Relaxed crystal structures

Au4P2S6 (P-1), relaxed in optB86b-vdW:
{"group": "P-1", "cell": {"a": 6.136, "b": 7.913, "c": 8.195, "alpha": 57.69, "beta": 108.84, "gamma": 75.8}, "sites": [["Au", "1c", 0, 0.5, 0], ["Au", "1f", 0.5, 0, 0.5], ["Au", "2i", 0.847, 0.2676, 0.3343], ["P", "2i", 0.0817, -0.02, 0.1571], ["S", "2i", 0.443, -0.0435, 0.2302], ["S", "2i", 0.76, 0.3061, 0.0112], ["S", "2i", 0.083, 0.6955, 0.3924]]}

Au4P2S6 (P-1), relaxed in PBE:
{"group": "P-1", "cell": {"a": 6.528, "b": 7.644, "c": 8.228, "alpha": 69, "beta": 107.81, "gamma": 78.64}, "sites": [["Au", "1c", 0, 0.5, 0], ["Au", "1f", 0.5, 0, 0.5], ["Au", "2i", 0.9403, 0.2293, 0.4129], ["P", "2i", 0.059, -0.009, 0.1495], ["S", "2i", 0.3943, -0.0376, 0.2219], ["S", "2i", 0.8306, 0.2679, 0.1012], ["S", "2i", -0.0339, 0.7643, 0.2947]]}

Au4P2S6 (P-1), relaxed in rev-vdW-DF2:
{"group": "P-1", "cell": {"a": 6.165, "b": 7.915, "c": 8.202, "alpha": 57.87, "beta": 108.86, "gamma": 75.72}, "sites": [["Au", "1c", 0, 0.5, 0], ["Au", "1f", 0.5, 0, 0.5], ["Au", "2i", 0.8465, 0.268, 0.3344], ["P", "2i", 0.0815, -0.0202, 0.1573], ["S", "2i", 0.4419, -0.0448, 0.2309], ["S", "2i", 0.7618, 0.3059, 0.0122], ["S", "2i", 0.0807, 0.6968, 0.3908]]}
